Relaxed structures from a DFT study of Pt(MeCp)Me3 adsorbed on bare monoclinic ZrO2(-111)

They can include metastable forms and reference structures, such as a clean host or a free molecule. Learned potentials proposed many of the starting structures, and made any amorphous part.

A slab (C9H16O72PtZr36), relaxed in r2SCAN+rVV10 with the first 36 atoms held:
134
Lattice="11.9703 0 0 -4.9808 11.1149 0 0 0 30" pbc="T T F"
O 8.003 3.232 5
O 2.352 6.937 5
O -3.298 10.642 5
O 10.682 0.442 5.446
O 5.032 4.147 5.446
O -0.619 7.852 5.446
O 4.436 0.532 5.537
O -1.214 4.237 5.537
O 5.106 7.942 5.537
O 8.232 0.659 5.926
Zr 9.528 2.347 5.899
O 2.582 4.364 5.926
Zr 3.877 6.052 5.899
O -3.069 8.069 5.926
Zr -1.773 9.757 5.899
O 1.8 2.027 6.142
O 8.12 5.732 6.142
O 2.47 9.437 6.142
Zr 3.832 2.599 6.155
Zr -1.819 6.304 6.155
Zr 4.501 10.009 6.155
Zr 6.307 0.128 6.431
Zr 0.589 0.353 6.428
Zr 0.657 3.833 6.431
Zr 6.909 4.058 6.428
Zr 6.976 7.538 6.431
Zr 1.258 7.763 6.428
O 5.876 2.143 6.948
O 0.226 5.848 6.948
O 6.546 9.553 6.948
O -0.562 2.257 7.149
O 5.758 5.962 7.149
O 0.108 9.667 7.149
O 8.593 3.098 7.498
O 2.943 6.803 7.498
O -2.708 10.508 7.498
O 3.774 2.948 8.14
O -1.875 6.665 8.139
O 4.442 10.364 8.137
O 6.692 0.215 8.51
O 1.044 3.917 8.51
O 7.361 7.625 8.512
O 0.242 0.303 8.738
O 6.562 4.007 8.737
O 0.911 7.711 8.738
Zr 5.541 2.064 9.049
Zr -0.11 5.773 9.049
Zr 6.211 9.482 9.059
O 4.249 0.471 9.213
O -1.399 4.179 9.197
O 4.923 7.881 9.22
Zr -0.278 2.289 9.289
Zr 6.043 5.993 9.287
Zr 0.394 9.701 9.286
Zr 8.618 3.612 9.512
Zr 2.967 7.307 9.516
Zr -2.687 11.008 9.524
O 9.739 1.73 9.603
O 4.083 5.42 9.586
O -1.556 9.13 9.604
Zr 8.455 0.127 9.76
Zr 2.8 3.828 9.758
Zr -2.855 7.542 9.761
O 1.78 1.884 10.078
O 8.102 5.603 10.068
O 2.45 9.299 10.072
O 7.297 1.979 10.297
O 1.643 5.677 10.299
O -3.999 9.388 10.301
O 4.572 2.948 10.674
O -1.089 6.644 10.67
O 5.224 10.372 10.658
O -0.249 2.814 11.308
O 6.047 6.442 11.314
O 0.424 10.215 11.307
O 3.255 7.331 11.65
O 8.894 3.657 11.65
O -2.4 11.038 11.676
O 8.12 0.052 11.87
O 2.468 3.751 11.861
O -3.195 7.462 11.868
Zr 1.432 1.834 12.37
Zr 7.683 2.074 12.373
Zr 7.757 5.539 12.37
Zr 2.035 5.761 12.38
Zr 2.102 9.241 12.363
Zr -3.614 9.47 12.413
O 0.211 0.163 12.617
Zr -1.135 7.002 12.65
Zr 4.51 3.292 12.657
O 6.545 3.87 12.706
O 0.899 7.569 12.664
O 6.379 8.932 12.746
Zr 5.167 10.702 12.664
O 5.758 1.533 12.887
Zr -1.191 3.547 12.906
O 0.117 5.235 12.908
Zr 5.131 7.259 12.893
Zr -0.508 10.952 12.906
O -1.685 9.049 13.235
O 9.542 1.698 13.264
O 3.893 5.363 13.3
O 3.307 1.746 13.366
O -2.341 5.453 13.37
O 3.954 9.136 13.356
O 0.327 2.639 13.809
O 6.676 6.394 13.806
O 1.023 10.072 13.811
H 7.809 8.305 14.681
H -3.917 10.122 14.806
H 11.309 0.189 14.897
H 4.682 10.527 15.117
C -3.996 9.164 15.341
H 4.473 6.967 15.47
C 5.608 10.866 15.598
H -3.065 9.022 15.893
H 2.829 9.232 15.872
H 10.317 0.553 16.287
C 4.908 7.404 16.357
H 6.808 6.265 16.566
Pt 6.353 9.24 16.615
H 0.904 0.278 16.878
C 2.965 9.03 16.936
C 6.105 6.964 16.995
C 4.264 8.354 17.21
H 2.135 8.391 17.253
H 2.884 9.971 17.48
C -4.471 10.661 17.582
H -3.643 10.162 18.087
C 6.211 7.627 18.243
H 11.855 0.058 18.314
C 5.074 8.497 18.371
H 7.002 7.503 18.966
H 4.856 9.141 19.209

A slab (C9H16O72PtZr36), relaxed in r2SCAN+rVV10 with the first 36 atoms held:
134
Lattice="11.9703 0 0 -4.9808 11.1149 0 0 0 30" pbc="T T F"
O 8.003 3.232 5
O 2.352 6.937 5
O -3.298 10.642 5
O 10.682 0.442 5.446
O 5.032 4.147 5.446
O -0.619 7.852 5.446
O 4.436 0.532 5.537
O -1.214 4.237 5.537
O 5.106 7.942 5.537
O 8.232 0.659 5.926
Zr 9.528 2.347 5.899
O 2.582 4.364 5.926
Zr 3.877 6.052 5.899
O -3.069 8.069 5.926
Zr -1.773 9.757 5.899
O 1.8 2.027 6.142
O 8.12 5.732 6.142
O 2.47 9.437 6.142
Zr 3.832 2.599 6.155
Zr -1.819 6.304 6.155
Zr 4.501 10.009 6.155
Zr 6.307 0.128 6.431
Zr 0.589 0.353 6.428
Zr 0.657 3.833 6.431
Zr 6.909 4.058 6.428
Zr 6.976 7.538 6.431
Zr 1.258 7.763 6.428
O 5.876 2.143 6.948
O 0.226 5.848 6.948
O 6.546 9.553 6.948
O -0.562 2.257 7.149
O 5.758 5.962 7.149
O 0.108 9.667 7.149
O 8.593 3.098 7.498
O 2.943 6.803 7.498
O -2.708 10.508 7.498
O 3.773 2.946 8.14
O -1.875 6.661 8.137
O 4.441 10.362 8.141
O 6.695 0.214 8.512
O 1.043 3.916 8.509
O 7.359 7.625 8.512
O 0.241 0.304 8.735
O 6.56 4.005 8.738
O 0.912 7.712 8.739
Zr 5.544 2.064 9.05
Zr -0.109 5.771 9.048
Zr 6.204 9.484 9.06
O 4.252 0.472 9.208
O -1.399 4.179 9.203
O 4.922 7.88 9.225
Zr -0.28 2.289 9.289
Zr 6.042 5.993 9.289
Zr 0.395 9.701 9.287
Zr 8.616 3.611 9.514
Zr 2.966 7.306 9.518
Zr -2.683 11.016 9.516
O 9.736 1.73 9.6
O 4.082 5.419 9.586
O -1.556 9.13 9.603
Zr 8.46 0.124 9.772
Zr 2.799 3.826 9.758
Zr -2.853 7.537 9.754
O 1.775 1.887 10.077
O 8.098 5.602 10.066
O 2.45 9.299 10.079
O 7.297 1.976 10.301
O 1.641 5.672 10.298
O -3.995 9.391 10.29
O 4.57 2.945 10.675
O -1.087 6.644 10.668
O 5.234 10.376 10.669
O -0.258 2.797 11.314
O 6.042 6.436 11.32
O 0.418 10.211 11.309
O 3.243 7.322 11.648
O 8.89 3.659 11.651
O -2.399 11.048 11.662
O 8.123 0.052 11.883
O 2.461 3.747 11.862
O -3.193 7.458 11.858
Zr 1.425 1.832 12.377
Zr 7.679 2.077 12.377
Zr 7.747 5.545 12.38
Zr 2.028 5.758 12.38
Zr 2.098 9.24 12.368
Zr -3.618 9.473 12.374
Zr -1.141 7.001 12.649
O 0.223 0.153 12.661
Zr 4.505 3.292 12.659
O 6.54 3.871 12.71
O 0.89 7.569 12.668
Zr 5.17 10.69 12.696
O 6.399 8.919 12.75
O 5.753 1.533 12.89
Zr -1.202 3.549 12.906
O 0.108 5.233 12.898
Zr 5.119 7.248 12.901
Zr -0.513 10.955 12.906
O 9.531 1.713 13.282
O 3.893 5.356 13.29
O -1.722 9.058 13.255
O 3.967 9.117 13.327
O 3.3 1.744 13.371
O -2.345 5.457 13.37
O 0.314 2.637 13.817
O 6.672 6.406 13.817
O 1.014 10.072 13.81
H 7.829 8.378 14.875
H -3.667 10.122 15.028
H 11.225 0.688 15.102
C 5.73 10.91 15.444
C 7.767 9.285 15.488
C 6.34 9.644 15.723
H 8.592 0.49 15.755
C 4.346 10.82 15.845
C 5.343 8.784 16.26
C 4.114 9.518 16.331
H -3.672 9.064 16.416
H 5.492 7.75 16.536
H 3.162 9.134 16.665
Pt 5.603 10.57 17.78
H -3.823 11.073 18.027
H 10.984 2.02 18.06
H 9.296 1.617 18.48
C 10.34 1.324 18.598
C -4.53 10.579 18.698
H -4.22 9.544 18.865
H 4.847 8.799 19.526
C 4.863 9.889 19.567
H 10.598 1.338 19.656
H 3.85 10.27 19.699
H -4.538 11.105 19.651
H 5.48 10.209 20.405

A slab (C9H16O72PtZr36), relaxed in r2SCAN+rVV10 with the first 36 atoms held:
134
Lattice="11.9703 0 0 -4.9808 11.1149 0 0 0 30" pbc="T T F"
O 8.003 3.232 5
O 2.352 6.937 5
O -3.298 10.642 5
O 10.682 0.442 5.446
O 5.032 4.147 5.446
O -0.619 7.852 5.446
O 4.436 0.532 5.537
O -1.214 4.237 5.537
O 5.106 7.942 5.537
O 8.232 0.659 5.926
Zr 9.528 2.347 5.899
O 2.582 4.364 5.926
Zr 3.877 6.052 5.899
O -3.069 8.069 5.926
Zr -1.773 9.757 5.899
O 1.8 2.027 6.142
O 8.12 5.732 6.142
O 2.47 9.437 6.142
Zr 3.832 2.599 6.155
Zr -1.819 6.304 6.155
Zr 4.501 10.009 6.155
Zr 6.307 0.128 6.431
Zr 0.589 0.353 6.428
Zr 0.657 3.833 6.431
Zr 6.909 4.058 6.428
Zr 6.976 7.538 6.431
Zr 1.258 7.763 6.428
O 5.876 2.143 6.948
O 0.226 5.848 6.948
O 6.546 9.553 6.948
O -0.562 2.257 7.149
O 5.758 5.962 7.149
O 0.108 9.667 7.149
O 8.593 3.098 7.498
O 2.943 6.803 7.498
O -2.708 10.508 7.498
O 3.775 2.963 8.135
O -1.873 6.661 8.139
O 4.447 10.375 8.139
O 6.694 0.214 8.512
O 1.044 3.921 8.51
O 7.364 7.626 8.509
O 0.241 0.303 8.738
O 6.561 4.009 8.739
O 0.913 7.713 8.738
Zr 6.208 9.479 9.049
Zr 5.541 2.071 9.057
Zr -0.108 5.771 9.05
O 4.251 0.469 9.198
O -1.401 4.178 9.201
O 4.914 7.886 9.179
Zr -0.275 2.293 9.286
Zr 6.041 5.997 9.286
Zr 0.393 9.702 9.286
Zr 8.616 3.602 9.521
Zr 2.969 7.317 9.514
Zr -2.683 11.018 9.516
O 9.747 1.722 9.609
O 4.095 5.432 9.62
O -1.562 9.13 9.598
Zr 8.447 0.134 9.761
Zr 2.804 3.829 9.761
Zr -2.85 7.541 9.752
O 1.78 1.892 10.071
O 8.101 5.596 10.069
O 2.451 9.306 10.073
O 7.305 1.979 10.295
O 1.649 5.684 10.3
O -4.006 9.388 10.298
O 4.536 2.924 10.659
O -1.083 6.646 10.672
O 5.228 10.344 10.675
O -0.237 2.822 11.303
O 6.09 6.581 11.29
O 0.41 10.196 11.308
O 8.922 3.641 11.667
O 3.257 7.358 11.656
O -2.393 11.045 11.652
O 8.111 0.068 11.867
O 2.474 3.763 11.873
O -3.18 7.466 11.856
Zr 7.761 5.553 12.339
Zr 1.44 1.841 12.37
Zr 7.681 2.081 12.401
Zr 2.039 5.779 12.378
Zr 2.105 9.254 12.364
Zr -3.615 9.476 12.377
O 6.514 3.903 12.459
O 0.224 0.172 12.641
Zr 4.511 3.3 12.663
Zr -1.138 7.008 12.654
O 0.895 7.583 12.666
Zr 5.182 10.724 12.653
O 5.747 1.539 12.814
Zr -1.173 3.557 12.9
O 0.116 5.251 12.902
Zr 5.137 7.273 12.893
O 6.44 8.957 12.933
Zr -0.517 10.969 12.902
O 9.589 1.657 13.264
O 3.903 5.393 13.284
O -1.748 9.074 13.281
O 3.3 1.731 13.354
O -2.344 5.459 13.362
O 3.976 9.172 13.364
O 0.348 2.663 13.806
O 6.645 6.333 13.793
O 1.015 10.084 13.803
H 5.868 4.663 15.034
H 8.187 3.299 15.164
H 2.79 10.816 15.24
C 5.962 3.622 15.319
C 7.204 2.885 15.352
C 4.939 2.741 15.748
C 6.933 1.563 15.814
H 8.943 0.844 15.945
H 3.891 2.985 15.851
C 7.922 0.467 16.006
C 5.532 1.476 16.065
H 5.013 0.589 16.395
H 2.802 11.096 16.974
Pt 6.377 3.098 17.546
H 6.803 5.672 17.577
H 8.281 4.817 18.088
C 7.197 4.868 18.2
H 8.478 1.979 18.581
H 4.407 4.286 18.782
C 7.505 2.221 19.015
H 4.301 2.517 19.005
C 4.969 3.379 19.01
H 6.952 5.064 19.243
H 7.009 1.305 19.342
H 7.649 2.877 19.872
H 5.424 3.476 19.995

A slab (C9H16O72PtZr36), relaxed in r2SCAN+rVV10 with the first 36 atoms held:
134
Lattice="11.9703 0 0 -4.9808 11.1149 0 0 0 30" pbc="T T F"
O 8.003 3.232 5
O 2.352 6.937 5
O -3.298 10.642 5
O 10.682 0.442 5.446
O 5.032 4.147 5.446
O -0.619 7.852 5.446
O 4.436 0.532 5.537
O -1.214 4.237 5.537
O 5.106 7.942 5.537
O 8.232 0.659 5.926
Zr 9.528 2.347 5.899
O 2.582 4.364 5.926
Zr 3.877 6.052 5.899
O -3.069 8.069 5.926
Zr -1.773 9.757 5.899
O 1.8 2.027 6.142
O 8.12 5.732 6.142
O 2.47 9.437 6.142
Zr 3.832 2.599 6.155
Zr -1.819 6.304 6.155
Zr 4.501 10.009 6.155
Zr 6.307 0.128 6.431
Zr 0.589 0.353 6.428
Zr 0.657 3.833 6.431
Zr 6.909 4.058 6.428
Zr 6.976 7.538 6.431
Zr 1.258 7.763 6.428
O 5.876 2.143 6.948
O 0.226 5.848 6.948
O 6.546 9.553 6.948
O -0.562 2.257 7.149
O 5.758 5.962 7.149
O 0.108 9.667 7.149
O 8.593 3.098 7.498
O 2.943 6.803 7.498
O -2.708 10.508 7.498
O 3.775 2.962 8.138
O -1.877 6.663 8.137
O 4.445 10.361 8.139
O 6.695 0.213 8.509
O 1.042 3.92 8.511
O 7.362 7.626 8.51
O 0.243 0.302 8.737
O 6.561 4.007 8.738
O 0.911 7.713 8.739
Zr 5.54 2.068 9.048
Zr 6.211 9.474 9.05
Zr -0.11 5.777 9.059
O 4.249 0.474 9.19
O -1.398 4.175 9.211
O 4.917 7.883 9.207
Zr -0.277 2.289 9.285
Zr 6.045 5.997 9.286
Zr 0.391 9.701 9.289
Zr 8.617 3.605 9.516
Zr 2.964 7.305 9.523
Zr -2.682 11.022 9.514
O 9.736 1.717 9.591
O 4.095 5.426 9.608
O -1.56 9.139 9.611
Zr 8.45 0.126 9.755
Zr 2.795 3.837 9.761
Zr -2.846 7.535 9.763
O 1.781 1.898 10.069
O 8.101 5.595 10.072
O 2.449 9.297 10.075
O 7.293 1.973 10.297
O 1.651 5.684 10.3
O -4.002 9.389 10.299
O 4.558 2.934 10.669
O -1.101 6.652 10.662
O 5.241 10.355 10.673
O -0.264 2.76 11.31
O 6.083 6.527 11.302
O 0.426 10.245 11.304
O 8.907 3.626 11.646
O 3.254 7.341 11.674
O -2.403 11.071 11.653
O 8.12 0.05 11.86
O 2.453 3.761 11.868
O -3.178 7.464 11.874
Zr 1.438 1.841 12.371
Zr 7.685 2.059 12.378
Zr 7.754 5.541 12.369
Zr 2.038 5.771 12.408
Zr 2.105 9.25 12.362
Zr -3.616 9.487 12.374
Zr 4.517 3.302 12.646
O 6.549 3.868 12.646
O 0.873 7.585 12.571
O 0.225 0.174 12.695
Zr -1.149 7.002 12.67
Zr 5.181 10.707 12.656
O 0.074 5.238 12.792
O 5.769 1.535 12.92
Zr -1.194 3.556 12.886
Zr 5.144 7.255 12.9
O 6.432 8.951 12.894
Zr -0.518 10.962 12.907
O 3.979 5.342 13.213
O 9.549 1.663 13.293
O -1.756 9.11 13.266
O 3.305 1.755 13.375
O -2.359 5.423 13.354
O 3.978 9.161 13.364
O 0.348 2.694 13.81
O 6.668 6.368 13.806
O 0.995 10.042 13.807
H 1.62 4.838 14.741
H 1.862 6.656 14.744
H 0.011 7.689 14.883
H -1.456 6.609 15.121
C 1.855 5.73 15.338
C -0.647 7.18 15.594
H 2.843 5.612 15.786
H 1.526 2.575 15.851
H -1.125 3.273 16.043
H -1.105 7.961 16.203
H 1.627 8.201 16.525
Pt 0.394 5.849 16.778
C 1.605 2.68 16.934
C -0.734 3.814 16.892
H 2.609 3.016 17.195
H 1.462 1.688 17.373
C 1.418 7.546 17.372
C 0.57 3.618 17.451
H 9.546 5.133 17.529
C -1.423 4.766 17.702
H 2.357 7.245 17.837
H 0.807 8.089 18.094
C 0.678 4.46 18.592
C -0.56 5.17 18.752
H 1.543 4.534 19.235
H -0.793 5.875 19.534
